Relaxed point defects in La4N2S3 (Pnnm)

Each is one defect in a periodic cell, named by the atoms that it adds and removes. Nearby atoms may have rearranged, and its site needn't be the most stable one. Unless it was free, the lattice is the bulk crystal's, which may come from another functional.

One La vacancy (La31N16S24, net moment 1 μB), relaxed in r2SCAN:
71
Lattice="-6.72 0 8.1747 -6.72 0 -8.1747 -13.44 -15.6634 0" pbc="T T T"
N -19.849 -15.149 -7.159
N -15.964 -9.168 -6.161
N -10.932 -6.537 -6.167
La -18.537 -13.341 -6.057
La -8.106 -2.522 -5.911
La -5.144 -1.038 -4.186
La -21.537 -14.671 -4.134
S -18.201 -11.012 -4.095
La -15.263 -10.277 -4.116
S -13.455 -7.843 -4.113
La -11.65 -5.409 -4.094
S -8.695 -4.646 -4.076
N -7.499 -1.353 -4.091
N -19.196 -14.403 -3.972
S -23.424 -15.638 -2.117
S -21.487 -12.498 -2.072
S -14.853 -12.47 -2.085
N -15.932 -9.122 -2.058
La -18.265 -8.865 -2.054
La -15.324 -6.821 -2.057
La -8.623 -6.836 -2.055
N -10.941 -6.551 -2.074
S -12.182 -3.233 -2.087
S -5.266 -3.163 -2.093
La -18.582 -13.23 -2.014
La -11.575 -8.871 -2.046
La -8.256 -2.409 -2.01
S -3.171 -0.163 -1.965
La -21.621 -14.674 -0.033
N -12.692 -14.466 -0.014
N -19.225 -14.393 0.019
La -15.107 -14.369 0.027
S -11.521 -11.055 -0.014
S -18.145 -11.004 0.012
La -22.003 -10.308 -0.018
La -15.237 -10.223 -0.004
S -20.161 -7.873 -0.025
S -13.448 -7.805 -0.01
La -11.631 -5.353 -0.02
La -4.899 -5.396 -0.021
S -8.658 -4.695 -0.037
S -15.368 -4.586 -0.01
N -7.53 -1.311 -0.04
La -5.202 -1.069 -0.008
La -8.298 -2.426 1.923
S -23.391 -15.65 2.023
S -21.532 -12.516 2.043
N -15.939 -9.107 2.039
La -18.268 -8.859 2.035
La -11.573 -8.883 2.021
La -8.618 -6.862 1.991
La -15.331 -6.798 2.027
N -10.937 -6.572 2.02
S -5.348 -3.179 2.033
S -3.244 -0.137 2.012
La -18.626 -13.256 2.056
S -14.866 -12.421 2.063
S -12.06 -3.243 2.064
La -11.633 -5.423 4.044
S -8.691 -4.716 3.983
N -7.571 -1.384 4.04
La -21.609 -14.698 4.083
N -19.284 -14.427 4.076
S -18.214 -11.026 4.096
La -15.27 -10.261 4.095
S -13.452 -7.836 4.08
La -5.198 -1.082 4.131
La -8.242 -2.634 5.805
La -18.632 -13.317 6.122
N -15.971 -9.148 6.134
N -10.92 -6.549 6.133
